Relaxed point defects in MgGa2SnAs4 (I-42m)

Each is one defect in a periodic cell, named by the atoms that it adds and removes. Nearby atoms may have rearranged, and its site needn't be the most stable one. Unless it was free, the lattice is the bulk crystal's, which may come from another functional.

One As vacancy (As23Ga12Mg6Sn6, charge +3), relaxed in r2SCAN+rVV10:
47
Lattice="2.9096 -8.7288 -5.8674 2.9096 8.7288 -5.8674 8.7288 -2.9096 5.8674" pbc="T T T"
Ga 5.83 -2.907 -8.879
Ga 9.043 -0.406 -8.47
Ga 5.456 3.228 -8.507
As 4.289 -4.31 -7.511
As 4.351 1.403 -7.46
As 7.239 -1.534 -7.383
Sn 6.061 -5.583 -6.215
Mg 2.923 -2.889 -5.886
Mg 8.675 -3.003 -5.781
Sn 11.607 -0.045 -5.815
Sn 5.862 0.05 -5.832
Sn 5.818 5.821 -5.84
As 4.341 -1.441 -4.353
As 13.114 -4.306 -4.283
As 10.109 -1.493 -4.268
As 7.339 1.492 -4.286
As 4.355 4.33 -4.319
As 7.164 -4.494 -4.206
Ga 5.76 -2.846 -2.957
Ga 2.897 0.019 -3.012
Ga 5.9 2.967 -2.97
Ga 8.786 -5.917 -2.943
Ga 11.562 -2.941 -2.942
Ga 8.723 0.009 -2.894
As 4.437 1.41 -1.661
As 10.224 -10.125 -1.562
As 4.383 -4.366 -1.563
As 10.161 -4.418 -1.565
As 1.51 -1.417 -1.572
As 7.232 -1.448 -1.578
As 10.224 1.452 -1.567
As 7.266 -7.286 -1.549
As 7.269 4.421 -1.535
Mg 11.525 5.703 -0.15
Mg 5.818 -5.826 -0.013
Sn 8.694 -2.924 -0.029
Mg 5.848 0.037 -0.026
Mg 11.64 -0.017 -0.028
Sn 8.766 2.929 -0.026
As 10.138 -7.181 1.525
As 4.462 -1.468 1.526
As 10.189 -1.457 1.506
As 7.304 1.437 1.519
As 7.24 -4.373 1.558
Ga 8.75 -0.022 2.847
Ga 8.697 -5.752 2.95
Ga 5.876 -2.917 2.972

One As vacancy (As23Ga12Mg6Sn6, charge -3), relaxed in r2SCAN+rVV10:
47
Lattice="2.9096 -8.7288 -5.8674 2.9096 8.7288 -5.8674 8.7288 -2.9096 5.8674" pbc="T T T"
Ga 5.832 -2.833 -8.779
As 4.401 -4.318 -7.463
As 7.329 -1.458 -7.403
As 4.302 1.479 -7.393
Sn 5.476 -6.164 -5.86
Sn 5.774 -0.04 -5.883
Mg 8.617 -3.015 -5.834
Mg 2.919 2.925 -5.812
Mg 3.438 -8.203 -5.311
As 7.104 -4.553 -4.406
As 7.311 1.463 -4.354
As 13.25 -4.168 -4.334
As 4.308 -1.525 -4.305
As 10.13 -1.512 -4.315
As 4.391 4.415 -4.304
Ga 5.523 -8.64 -3.328
Ga 2.987 -6.164 -3.295
Ga 8.632 -5.854 -2.969
Ga 5.789 -3.029 -2.974
Ga 5.87 2.934 -2.968
Ga 11.642 -2.916 -2.909
Ga 2.954 -0.003 -2.889
Ga 8.729 -0.002 -2.944
As 7.15 -7.361 -1.718
As 4.288 -4.507 -1.696
As 10.15 -4.427 -1.601
As 7.231 -1.48 -1.602
As 4.421 1.505 -1.593
As 10.223 1.467 -1.544
As 7.298 4.42 -1.55
As 10.351 -10.202 -1.38
As 1.435 -1.29 -1.389
Mg 5.843 -5.826 -0.107
Sn 8.661 -8.687 -0.026
Mg 11.586 -5.899 -0.026
Sn 3.017 -2.916 -0.04
Sn 8.741 -2.904 -0.01
Mg 5.817 0.008 -0.034
Sn 8.816 3.003 0.027
As 7.286 1.483 1.532
As 10.129 -7.259 1.614
As 7.262 -4.386 1.56
As 4.463 -1.461 1.602
As 10.186 -1.436 1.607
Ga 8.781 -5.727 2.991
Ga 5.934 -2.857 2.997
Ga 8.715 0.054 2.985

One As vacancy (As23Ga12Mg6Sn6, charge +1), relaxed in r2SCAN+rVV10:
47
Lattice="2.9096 -8.7288 -5.8674 2.9096 8.7288 -5.8674 8.7288 -2.9096 5.8674" pbc="T T T"
Ga 5.783 -2.953 -8.835
Ga 9.051 -0.375 -8.514
Ga 5.49 3.22 -8.541
As 4.344 1.415 -7.465
As 4.37 -4.392 -7.434
As 7.246 -1.51 -7.421
Mg 2.914 2.91 -5.877
Mg 8.711 2.88 -5.876
Mg 3.194 -8.458 -5.769
Sn 5.426 -6.191 -5.789
Mg 8.614 -3.049 -5.822
Sn 11.631 -0.056 -5.849
Sn 5.854 0.034 -5.832
As 7.072 -4.57 -4.394
As 4.334 -1.479 -4.364
As 13.238 -4.237 -4.343
As 10.104 -1.506 -4.323
As 7.285 1.511 -4.258
As 4.366 4.353 -4.31
Ga 8.701 -5.828 -3.043
Ga 5.828 -2.937 -3.039
Ga 11.605 -2.949 -3.005
Ga 2.969 0.021 -2.96
Ga 8.729 0.009 -2.935
Ga 5.798 2.941 -2.881
As 7.289 -7.272 -1.567
As 4.395 -4.353 -1.57
As 10.157 -4.404 -1.63
As 7.24 -1.468 -1.624
As 10.228 1.456 -1.58
As 7.279 4.424 -1.555
As 10.287 -10.177 -1.53
As 1.475 -1.364 -1.54
As 4.325 1.487 -1.544
Mg 11.659 -5.812 -0.11
Sn 8.744 -2.888 -0.051
Mg 5.867 0.074 -0.103
Sn 2.906 -2.889 0.011
Sn 8.812 2.985 -0.027
As 10.149 -7.167 1.506
As 7.27 -4.369 1.518
As 4.509 -1.456 1.505
As 10.203 -1.443 1.547
As 7.309 1.482 1.493
Ga 8.741 0.053 2.897
Ga 8.713 -5.731 2.963
Ga 5.914 -2.925 2.971

One As vacancy (As23Ga12Mg6Sn6, charge -1), relaxed in r2SCAN+rVV10:
47
Lattice="2.9096 -8.7288 -5.8674 2.9096 8.7288 -5.8674 8.7288 -2.9096 5.8674" pbc="T T T"
Ga 5.83 -2.844 -8.838
Ga 8.403 0.197 -8.817
Ga 5.926 2.656 -8.737
As 4.388 -4.31 -7.526
As 7.284 -1.491 -7.379
As 4.299 1.402 -7.376
Sn 5.453 -6.144 -5.972
Sn 11.611 -0.02 -5.866
Mg 8.633 -3.04 -5.82
Sn 5.776 -0.072 -5.82
Mg 2.922 2.943 -5.833
Mg 3.342 -8.299 -5.593
As 7.068 -4.576 -4.437
As 13.258 -4.168 -4.376
As 4.288 -1.558 -4.312
As 10.123 -1.521 -4.306
As 7.295 1.456 -4.329
As 4.391 4.403 -4.319
Ga 8.654 -5.836 -3.025
Ga 5.814 -3.013 -3.006
Ga 11.634 -2.955 -2.954
Ga 5.854 2.94 -2.964
Ga 2.953 -0.006 -2.936
Ga 8.708 -0.019 -2.937
As 7.246 -7.28 -1.61
As 4.395 -4.436 -1.57
As 10.151 -4.439 -1.617
As 7.215 -1.493 -1.599
As 10.221 1.442 -1.575
As 4.398 1.49 -1.624
As 7.284 4.428 -1.574
As 10.321 -10.17 -1.48
As 1.46 -1.345 -1.464
Mg 11.608 -5.909 -0.068
Mg 5.801 0.03 -0.058
Mg 5.884 -5.826 0.004
Sn 2.977 -2.877 -0.002
Sn 8.741 -2.914 -0.031
Sn 8.828 3.011 -0.027
As 7.292 1.499 1.476
As 10.28 -7.371 1.618
As 7.289 -4.36 1.601
As 10.2 -1.446 1.559
As 4.322 -1.299 1.61
Ga 8.727 0.069 2.896
Ga 8.812 -5.797 2.997
Ga 5.86 -2.813 2.984

One As vacancy (As23Ga12Mg6Sn6, charge +2, atomic moments summing to 0.5 μB), relaxed in r2SCAN+rVV10:
47
Lattice="2.9096 -8.7288 -5.8674 2.9096 8.7288 -5.8674 8.7288 -2.9096 5.8674" pbc="T T T"
Ga 5.826 -2.938 -8.852
Ga 9.055 -0.387 -8.492
Ga 5.472 3.229 -8.519
As 4.324 -4.335 -7.482
As 4.346 1.409 -7.466
As 7.247 -1.513 -7.406
Sn 5.685 -5.942 -5.958
Mg 2.987 -8.656 -5.892
Mg 8.714 2.89 -5.868
Mg 8.636 -3.038 -5.826
Sn 5.852 0.038 -5.832
Sn 11.612 -0.045 -5.831
Sn 5.825 5.83 -5.844
As 4.338 -1.471 -4.36
As 7.131 -4.516 -4.297
As 13.176 -4.286 -4.31
As 10.101 -1.513 -4.309
As 7.305 1.495 -4.267
As 4.365 4.336 -4.318
Ga 8.737 -5.857 -2.983
Ga 5.803 -2.894 -2.995
Ga 11.586 -2.947 -2.982
Ga 2.944 0.018 -2.99
Ga 8.731 0.002 -2.924
Ga 5.848 2.957 -2.919
As 7.274 -7.273 -1.553
As 4.393 -4.359 -1.564
As 10.164 -4.404 -1.596
As 7.242 -1.457 -1.602
As 1.502 -1.391 -1.555
As 4.387 1.445 -1.613
As 10.224 1.45 -1.576
As 7.282 4.424 -1.552
As 10.253 -10.136 -1.55
Mg 11.647 -5.806 -0.065
Mg 5.862 0.056 -0.072
Sn 8.727 -2.9 -0.039
Mg 11.64 -0.01 -0.02
Sn 8.788 2.957 -0.031
As 10.142 -7.173 1.52
As 7.262 -4.369 1.535
As 4.495 -1.459 1.517
As 10.196 -1.445 1.535
As 7.294 1.472 1.505
Ga 8.741 0.037 2.867
Ga 8.701 -5.739 2.963
Ga 5.906 -2.921 2.97

One As vacancy (As23Ga12Mg6Sn6, charge -2, atomic moments summing to 0.6 μB), loosely relaxed in r2SCAN+rVV10:
47
Lattice="2.9096 -8.7288 -5.8674 2.9096 8.7288 -5.8674 8.7288 -2.9096 5.8674" pbc="T T T"
Ga 8.423 0.087 -9.012
Ga 5.89 2.594 -8.975
Ga 5.829 -2.836 -8.813
As 4.385 -4.308 -7.506
As 7.303 -1.487 -7.381
As 4.295 1.445 -7.381
Sn 5.48 -6.129 -5.944
Sn 5.779 -0.045 -5.852
Sn 11.581 0.012 -5.889
Mg 8.637 -3.026 -5.82
Mg 2.918 2.938 -5.817
Mg 3.431 -8.214 -5.37
As 7.087 -4.555 -4.425
As 13.254 -4.161 -4.352
As 4.298 -1.533 -4.311
As 10.128 -1.512 -4.306
As 7.308 1.465 -4.339
As 4.394 4.41 -4.309
Ga 8.635 -5.846 -3.003
Ga 5.794 -3.021 -2.992
Ga 5.869 2.943 -2.965
Ga 11.635 -2.935 -2.924
Ga 2.948 -0.006 -2.906
Ga 8.718 -0.009 -2.937
As 7.182 -7.331 -1.682
As 4.326 -4.487 -1.655
As 10.142 -4.434 -1.61
As 7.22 -1.488 -1.602
As 4.415 1.498 -1.614
As 10.223 1.459 -1.557
As 7.299 4.425 -1.558
As 10.35 -10.194 -1.406
As 1.439 -1.304 -1.407
Mg 11.598 -5.895 -0.051
Mg 5.856 -5.827 -0.066
Sn 2.997 -2.908 -0.035
Sn 8.738 -2.909 -0.02
Mg 5.814 0.024 -0.048
Sn 8.824 3.006 0.008
As 7.289 1.488 1.511
As 10.189 -7.301 1.601
As 7.272 -4.38 1.575
As 4.411 -1.404 1.593
As 10.192 -1.443 1.584
Ga 8.716 0.048 2.945
Ga 8.797 -5.756 2.996
Ga 5.913 -2.84 2.996

One Mg vacancy (As24Ga12Mg5Sn6, charge -2), relaxed in r2SCAN+rVV10:
47
Lattice="2.9096 -8.7288 -5.8674 2.9096 8.7288 -5.8674 8.7288 -2.9096 5.8674" pbc="T T T"
Ga 5.767 -2.848 -8.858
As 4.355 -4.36 -7.457
As 7.295 -1.471 -7.445
As 4.341 1.472 -7.446
Mg 8.729 -2.924 -5.88
Sn 5.807 -0.01 -5.881
Mg 2.916 2.917 -5.865
Sn 5.731 -5.891 -5.842
As 4.153 -7.487 -4.491
As 13.297 -4.167 -4.469
As 7.271 -4.381 -4.325
As 4.324 -1.481 -4.298
As 10.179 -1.482 -4.304
As 7.287 1.472 -4.303
As 4.358 4.378 -4.307
Ga 5.759 -8.675 -3.017
Ga 2.96 -5.891 -3.013
Ga 11.709 -2.967 -3.002
Ga 8.724 -5.837 -2.938
Ga 5.814 -2.932 -2.947
Ga 2.844 -0.062 -2.87
Ga 8.751 0.008 -2.932
Ga 5.818 2.928 -2.927
As 7.253 -7.284 -1.572
As 4.364 -4.391 -1.571
As 10.211 -4.381 -1.579
As 7.259 -1.444 -1.569
As 4.361 1.444 -1.571
As 10.207 1.471 -1.556
As 7.294 4.376 -1.56
As 10.377 -10.366 -1.378
As 1.282 -1.276 -1.384
Sn 8.778 -8.788 -0.052
Sn 2.879 -2.848 -0.05
Mg 11.63 -5.86 -0.01
Mg 5.836 -5.814 -0.004
Sn 8.74 -2.915 0.008
Mg 5.811 0.01 0
Sn 8.797 2.972 0.063
As 10.186 -7.279 1.579
As 7.263 -4.383 1.589
As 4.386 -1.443 1.582
As 10.208 -1.434 1.584
As 7.278 1.435 1.567
Ga 8.809 -5.758 2.989
Ga 5.892 -2.842 2.999
Ga 8.672 -0.063 3

One Mg vacancy (As24Ga12Mg5Sn6, charge -1, atomic moments summing to 0.6 μB), relaxed in r2SCAN+rVV10:
47
Lattice="2.9096 -8.7288 -5.8674 2.9096 8.7288 -5.8674 8.7288 -2.9096 5.8674" pbc="T T T"
Ga 5.756 -2.838 -8.845
As 4.359 -4.354 -7.443
As 7.288 -1.471 -7.438
As 4.337 1.461 -7.442
Mg 8.723 -2.925 -5.88
Sn 5.805 -0.011 -5.875
Mg 2.926 2.924 -5.874
Sn 5.733 -5.881 -5.826
Sn 5.798 5.868 -5.835
As 4.15 -7.49 -4.499
As 13.309 -4.169 -4.482
As 7.271 -4.378 -4.313
As 4.325 -1.487 -4.291
As 10.178 -1.494 -4.297
As 7.284 1.469 -4.302
As 4.338 4.369 -4.28
Ga 5.743 -8.673 -2.996
Ga 2.954 -5.909 -2.991
Ga 11.716 -2.972 -3.001
Ga 8.73 -5.83 -2.935
Ga 5.822 -2.927 -2.939
Ga 2.889 0.012 -2.906
Ga 8.744 0.002 -2.935
Ga 5.827 2.925 -2.925
Ga 11.635 2.934 -2.908
As 7.267 -7.292 -1.577
As 4.339 -4.371 -1.579
As 10.22 -4.384 -1.582
As 7.263 -1.446 -1.566
As 4.371 1.46 -1.55
As 7.289 4.371 -1.552
As 1.355 -1.349 -1.498
As 10.187 1.458 -1.546
As 10.361 -10.339 -1.446
Sn 8.779 -8.787 -0.008
Mg 11.627 -5.854 -0.007
Mg 5.82 -5.827 -0.009
Sn 8.748 -2.917 -0.003
Mg 5.824 0.008 -0.003
Sn 8.795 2.976 0.071
As 10.203 -7.276 1.596
As 7.244 -4.379 1.562
As 4.394 -1.415 1.604
As 10.207 -1.418 1.566
As 7.273 1.44 1.568
Ga 5.869 -2.878 2.99
Ga 8.704 -0.029 2.978

One Ga vacancy (As24Ga11Mg6Sn6, charge -3), relaxed in r2SCAN+rVV10:
47
Lattice="2.9096 -8.7288 -5.8674 2.9096 8.7288 -5.8674 8.7288 -2.9096 5.8674" pbc="T T T"
Ga 5.825 -2.917 -8.801
As 4.521 1.547 -7.619
As 4.371 -4.365 -7.38
As 7.282 -1.462 -7.427
Mg 3.002 2.822 -5.994
Mg 8.729 -2.911 -5.885
Sn 5.697 0.009 -5.924
Sn 5.808 -5.927 -5.812
Mg 3.001 -8.628 -5.746
As 7.296 1.453 -4.385
As 4.347 4.353 -4.36
As 7.299 -4.347 -4.315
As 13.104 -4.333 -4.291
As 4.356 -1.53 -4.284
As 10.178 -1.479 -4.33
As 4.272 -7.106 -4.12
Ga 5.749 -8.686 -3.026
Ga 8.747 0.014 -2.976
Ga 5.838 2.902 -3.006
Ga 8.699 -5.821 -2.907
Ga 2.911 -0.046 -2.933
Ga 5.78 -2.999 -2.843
Ga 11.664 -2.853 -2.845
As 4.164 -4.475 -1.757
As 7.215 -7.278 -1.569
As 7.28 -1.439 -1.585
As 4.409 1.441 -1.6
As 10.228 1.457 -1.586
As 7.27 4.363 -1.574
As 10.197 -10.167 -1.483
As 10.212 -4.409 -1.533
As 1.398 -1.411 -1.523
Mg 5.715 -5.724 -0.139
Sn 2.993 -2.925 -0.069
Sn 8.726 -2.914 0.01
Mg 5.827 -0.014 -0.009
Sn 8.751 2.891 0.004
Sn 8.756 -8.59 0.073
Mg 11.549 -5.929 0.113
As 7.2 -4.377 1.546
As 4.378 -1.425 1.587
As 10.236 -1.422 1.552
As 7.257 1.429 1.585
As 10.277 -7.408 1.778
Ga 8.781 -5.817 2.832
Ga 5.838 -2.868 2.956
Ga 8.749 -0.01 2.968

One Ga vacancy (As24Ga11Mg6Sn6, charge -2, atomic moments summing to 0.5 μB), relaxed in r2SCAN+rVV10:
47
Lattice="2.9096 -8.7288 -5.8674 2.9096 8.7288 -5.8674 8.7288 -2.9096 5.8674" pbc="T T T"
Mg 5.826 0.038 -11.662
Ga 5.827 -2.924 -8.798
As 4.563 1.54 -7.659
As 4.368 -4.365 -7.386
As 7.277 -1.472 -7.412
Mg 3.023 2.817 -6.008
Mg 8.733 -2.92 -5.872
Sn 5.709 0.023 -5.915
Sn 5.81 -5.888 -5.804
As 7.293 1.468 -4.376
As 4.339 4.34 -4.354
As 13.089 -4.358 -4.28
As 7.295 -4.339 -4.29
As 4.361 -1.504 -4.277
As 10.182 -1.481 -4.324
As 4.279 -7.229 -4.194
Ga 5.777 -8.709 -2.956
Ga 8.747 0.013 -2.984
Ga 5.835 2.905 -2.992
Ga 8.706 -5.823 -2.906
Ga 2.914 -0.02 -2.934
Ga 5.788 -2.968 -2.837
Ga 11.668 -2.859 -2.848
As 4.139 -4.452 -1.8
As 7.285 -1.427 -1.576
As 4.398 1.449 -1.58
As 10.22 1.443 -1.579
As 7.268 4.361 -1.569
As 10.185 -10.165 -1.511
As 7.225 -7.261 -1.542
As 10.207 -4.4 -1.534
As 1.431 -1.42 -1.525
Mg 5.693 -5.711 -0.141
Sn 2.991 -2.942 -0.04
Sn 8.729 -2.908 0.013
Mg 5.826 -0.008 -0.007
Sn 8.741 2.881 0.007
Sn 8.762 -8.611 0.076
Mg 11.589 -5.886 0.083
As 7.197 -4.38 1.539
As 10.246 -1.416 1.543
As 4.378 -1.42 1.586
As 7.252 1.424 1.59
As 10.283 -7.341 1.742
Ga 8.754 -5.81 2.885
Ga 5.83 -2.88 2.957
Ga 8.755 -0.01 2.955

One Sn vacancy (As24Ga12Mg6Sn5, charge -4), relaxed in r2SCAN+rVV10:
47
Lattice="2.9096 -8.7288 -5.8674 2.9096 8.7288 -5.8674 8.7288 -2.9096 5.8674" pbc="T T T"
Mg 5.812 -0.001 -11.683
Ga 5.985 -2.839 -8.722
Ga 8.652 -0.142 -8.732
Ga 5.674 2.833 -8.71
As 4.375 -4.307 -7.423
As 7.079 -1.246 -7.271
As 4.557 1.244 -7.278
Mg 8.619 -2.805 -5.983
Mg 3.014 2.786 -5.978
Sn 5.821 -5.836 -5.861
Sn 11.615 0.025 -5.854
Sn 5.811 5.758 -5.863
Mg 3.032 -2.776 -5.785
Mg 8.604 2.768 -5.772
As 7.046 1.224 -4.472
As 4.575 -1.252 -4.44
As 4.35 -7.284 -4.259
As 7.276 -4.304 -4.303
As 10.112 -1.466 -4.326
As 4.336 4.285 -4.298
As 13.105 -4.343 -4.231
Ga 5.665 -2.859 -3
Ga 2.988 -0.145 -3.002
Ga 8.652 0.128 -3.048
Ga 5.953 2.829 -3.041
Ga 8.715 -5.784 -2.923
Ga 11.696 -2.735 -2.87
Ga 11.64 2.887 -2.928
Ga 8.727 5.801 -2.937
As 10.21 -10.181 -1.561
As 7.228 -7.264 -1.586
As 4.371 -4.444 -1.557
As 10.235 -4.352 -1.572
As 7.266 -1.457 -1.621
As 4.371 1.452 -1.604
As 1.425 -1.445 -1.533
As 10.205 1.408 -1.542
As 7.244 4.389 -1.538
Mg 5.826 -0.007 -0.065
Sn 8.716 -2.9 -0.014
Sn 8.769 2.942 0.009
As 10.239 -7.218 1.532
As 7.236 -4.419 1.544
As 4.396 -1.443 1.538
As 10.242 -1.464 1.573
As 7.253 1.442 1.553
Ga 8.78 0.016 2.925

One Sn vacancy (As24Ga12Mg6Sn5, charge -3, atomic moments summing to 0.5 μB), relaxed in r2SCAN+rVV10:
47
Lattice="2.9096 -8.7288 -5.8674 2.9096 8.7288 -5.8674 8.7288 -2.9096 5.8674" pbc="T T T"
Mg 5.816 0.004 -11.718
Ga 5.887 -2.843 -8.78
Ga 8.653 -0.054 -8.791
Ga 5.756 2.828 -8.746
As 4.348 -4.293 -7.426
As 7.003 -1.174 -7.362
As 4.64 1.152 -7.34
Sn 5.85 -5.797 -5.9
Mg 8.565 -2.731 -5.915
Mg 3.077 2.724 -5.913
Sn 5.804 5.762 -5.863
Mg 3.024 -2.791 -5.743
Mg 8.616 2.775 -5.748
As 4.58 -1.257 -4.432
As 7.071 1.242 -4.435
As 4.368 -7.254 -4.328
As 13.084 -4.358 -4.307
As 7.267 -4.292 -4.291
As 10.135 -1.449 -4.294
As 4.349 4.295 -4.275
Ga 5.663 -2.855 -2.985
Ga 2.995 -0.148 -2.997
Ga 8.666 0.131 -3.009
Ga 5.958 2.839 -3.011
Ga 8.72 -5.782 -2.927
Ga 11.69 -2.834 -2.906
Ga 11.638 2.88 -2.911
Ga 8.72 5.803 -2.926
As 10.211 -10.175 -1.574
As 7.226 -7.249 -1.577
As 7.264 -1.459 -1.606
As 4.377 1.452 -1.607
As 4.383 -4.444 -1.537
As 10.232 -4.377 -1.548
As 1.433 -1.449 -1.539
As 10.246 1.373 -1.512
As 7.202 4.433 -1.521
Mg 5.812 -0.014 -0.054
Sn 8.715 -8.707 0.004
Sn 8.71 -2.906 -0.005
Sn 8.729 2.913 -0.019
As 10.233 -7.248 1.567
As 7.237 -4.421 1.565
As 10.244 -1.482 1.579
As 4.374 -1.446 1.556
As 7.241 1.435 1.553
Ga 8.779 0.018 2.912

One interstitial As atom (As25Ga12Mg6Sn6, charge +1), relaxed in r2SCAN+rVV10:
49
Lattice="2.9096 -8.7288 -5.8674 2.9096 8.7288 -5.8674 8.7288 -2.9096 5.8674" pbc="T T T"
Mg 5.818 -0.007 -11.664
Ga 5.786 -2.85 -8.654
Ga 8.756 -0.038 -8.722
Ga 5.959 2.765 -8.717
As 4.39 1.388 -7.415
As 4.321 -4.332 -7.32
As 7.279 -1.437 -7.32
Sn 5.836 -5.781 -5.789
Mg 8.696 -2.873 -5.767
Sn 5.743 -0.028 -5.79
Sn 11.632 -0.028 -5.829
Sn 5.78 5.789 -5.847
Mg 8.794 2.95 -5.749
As 4.432 -7.352 -4.279
As 7.204 1.503 -4.34
As 13.133 -4.361 -4.247
As 7.295 -4.332 -4.193
As 4.319 -1.509 -4.217
As 10.205 -1.478 -4.183
As 4.269 4.379 -4.178
Ga 8.575 -0.005 -3.007
Ga 11.692 -3.003 -2.878
Ga 3.024 0.053 -2.859
Ga 8.712 -5.808 -2.825
Ga 5.808 -2.923 -2.848
Ga 5.844 2.899 -2.817
Ga 8.68 5.737 -2.812
As 9.576 2.158 -2.248
Mg 11.396 0.256 -2.094
As 10.173 -10.26 -1.478
As 7.242 -7.262 -1.469
As 4.398 -4.413 -1.475
As 10.209 -4.373 -1.474
As 1.484 -1.357 -1.521
As 7.213 -1.362 -1.524
As 4.413 1.466 -1.446
As 7.214 4.37 -1.379
Sn 8.788 -2.756 -0.03
Mg 11.579 -5.852 0.117
Mg 5.77 -0.034 0.13
Sn 8.822 2.742 0.194
As 10.976 0.692 0.508
As 7.361 -4.232 1.556
As 10.233 -7.394 1.701
As 4.346 -1.535 1.657
As 10.225 -1.333 1.684
As 7.199 1.392 1.708
Ga 8.869 -5.656 2.873
Ga 8.676 0.003 3.086

One interstitial As atom (As25Ga12Mg6Sn6, charge +3), loosely relaxed in r2SCAN+rVV10:
49
Lattice="2.9096 -8.7288 -5.8674 2.9096 8.7288 -5.8674 8.7288 -2.9096 5.8674" pbc="T T T"
Ga 5.822 -2.841 -8.774
Ga 8.766 -0.085 -8.713
Ga 5.778 2.901 -8.724
As 4.371 -4.248 -7.362
As 7.285 -1.461 -7.368
As 4.356 1.467 -7.37
Sn 5.948 -5.632 -5.809
Mg 2.951 -2.819 -5.8
Mg 8.76 -2.828 -5.795
Sn 5.876 0.058 -5.807
Mg 8.743 2.918 -5.837
Mg 2.967 2.959 -5.835
Sn 11.617 0.031 -5.698
Sn 5.857 5.753 -5.727
As 4.451 -7.233 -4.261
As 13.144 -4.286 -4.312
As 4.429 -1.431 -4.252
As 7.376 -4.259 -4.164
As 10.168 -1.437 -4.171
As 7.332 1.529 -4.23
As 4.345 4.356 -4.19
Ga 3.063 0.129 -2.977
Ga 11.668 -2.895 -2.89
Ga 5.863 -2.845 -2.853
Ga 11.621 2.843 -2.945
Ga 5.877 2.947 -2.869
Ga 8.67 5.747 -2.938
Ga 8.73 -5.774 -2.791
Ga 8.735 0.068 -2.847
As 10.247 -10.12 -1.497
As 7.278 -7.294 -1.501
As 4.389 -4.358 -1.545
As 10.242 -4.349 -1.492
As 1.594 -1.411 -1.548
As 7.288 -1.388 -1.482
As 4.432 1.522 -1.472
As 10.184 1.515 -1.425
As 7.284 4.391 -1.424
Mg 10.569 4.686 -0.996
As 0.97 0.931 -0.746
Sn 8.786 -2.846 0.036
Mg 5.832 0.017 0.026
Sn 8.611 2.838 0.236
As 10.269 -7.213 1.619
As 7.309 -4.353 1.598
As 4.432 -1.432 1.616
As 10.242 -1.383 1.6
As 7.153 1.385 1.733
Ga 8.841 0.098 2.949

One interstitial As atom (As25Ga12Mg6Sn6, charge -1), loosely relaxed in r2SCAN+rVV10:
49
Lattice="2.9096 -8.7288 -5.8674 2.9096 8.7288 -5.8674 8.7288 -2.9096 5.8674" pbc="T T T"
Ga 5.819 -2.803 -8.904
Ga 8.893 -0.127 -8.578
Ga 5.643 3.118 -8.591
As 4.413 -4.246 -7.561
As 7.279 -1.511 -7.368
As 4.306 1.483 -7.348
Mg 2.942 -8.641 -5.868
Sn 5.86 -5.725 -5.893
Mg 2.952 -3.036 -5.841
Mg 8.735 -2.928 -5.815
Sn 5.821 0.004 -5.845
Sn 11.691 0.002 -5.801
As 5.275 -8.126 -4.826
As 3.474 -6.273 -4.849
As 4.377 4.453 -4.363
As 13.096 -4.225 -4.343
As 4.323 -1.466 -4.308
As 10.151 -1.447 -4.255
As 7.318 1.49 -4.328
As 7.298 -4.336 -4.224
Ga 2.904 0.057 -2.955
Ga 5.85 2.975 -3.028
Ga 8.749 -5.815 -2.883
Ga 5.806 -2.867 -2.919
Ga 11.618 -2.889 -2.891
Ga 8.705 0.035 -2.894
Ga 11.515 3.021 -2.927
Ga 8.775 5.783 -2.918
As 4.418 1.554 -1.687
As 10.194 -10.188 -1.595
As 1.388 -1.377 -1.626
As 7.246 4.411 -1.572
As 7.314 -7.255 -1.482
As 10.225 -4.389 -1.492
As 4.364 -4.293 -1.508
As 7.21 -1.383 -1.52
As 10.167 1.499 -1.532
Mg 5.798 -5.809 -0.045
Sn 8.708 -2.881 -0.002
Sn 2.91 -2.759 -0.01
Mg 5.695 0.097 0.001
Mg 11.613 0.066 0.032
Sn 8.696 2.964 0.024
As 7.201 -4.361 1.524
As 4.5 -1.491 1.632
As 10.168 -1.402 1.555
As 7.23 1.465 1.565
As 10.06 -7.1 1.657
Ga 8.726 0.052 2.934

One interstitial As atom (As25Ga12Mg6Sn6, charge -3), loosely relaxed in r2SCAN+rVV10:
49
Lattice="2.9096 -8.7288 -5.8674 2.9096 8.7288 -5.8674 8.7288 -2.9096 5.8674" pbc="T T T"
Ga 8.781 -0.006 -8.698
Ga 5.821 2.896 -8.711
Ga 6.065 -2.827 -8.634
As 4.548 -4.346 -7.297
As 7.57 -1.543 -7.163
As 4.356 1.566 -7.238
As 11.491 -3.972 -6.22
Mg 2.961 -2.967 -5.836
Sn 5.861 -0.035 -5.844
Sn 11.662 -0.045 -5.793
Mg 8.683 2.891 -5.753
Sn 5.812 5.833 -5.782
Sn 5.777 -5.987 -5.732
Mg 8.995 -3.192 -5.662
Mg 14.247 -3.191 -5.656
As 4.236 -7.447 -4.189
As 7.318 -4.501 -4.214
As 10.262 -1.556 -4.196
As 4.358 -1.505 -4.239
As 7.303 1.371 -4.216
As 4.338 4.318 -4.249
As 12.978 -4.689 -3.954
Ga 5.873 -2.942 -2.897
Ga 2.849 -0.08 -2.852
Ga 8.857 -0.076 -2.919
Ga 8.828 -5.886 -2.813
Ga 11.836 -2.909 -2.803
Ga 5.84 2.783 -2.831
Ga 11.618 2.865 -2.848
As 6.713 4.989 -2.243
As 10.348 -10.146 -1.453
As 4.402 -4.365 -1.494
As 10.255 -4.358 -1.457
As 1.359 -1.459 -1.453
As 7.314 -1.475 -1.526
As 4.321 1.331 -1.503
As 10.205 1.376 -1.517
As 7.289 -7.238 -1.435
Sn 7.901 2.348 -0.698
Mg 5.964 0.096 0.004
Sn 8.728 -2.954 0.079
Mg 11.542 0.035 0.135
As 4.417 -1.239 1.473
As 10.215 -7.266 1.627
As 7.236 -4.384 1.652
As 10.18 -1.48 1.669
As 7.351 1.368 1.76
Ga 5.905 -2.712 2.903
Ga 8.858 0.07 3.111
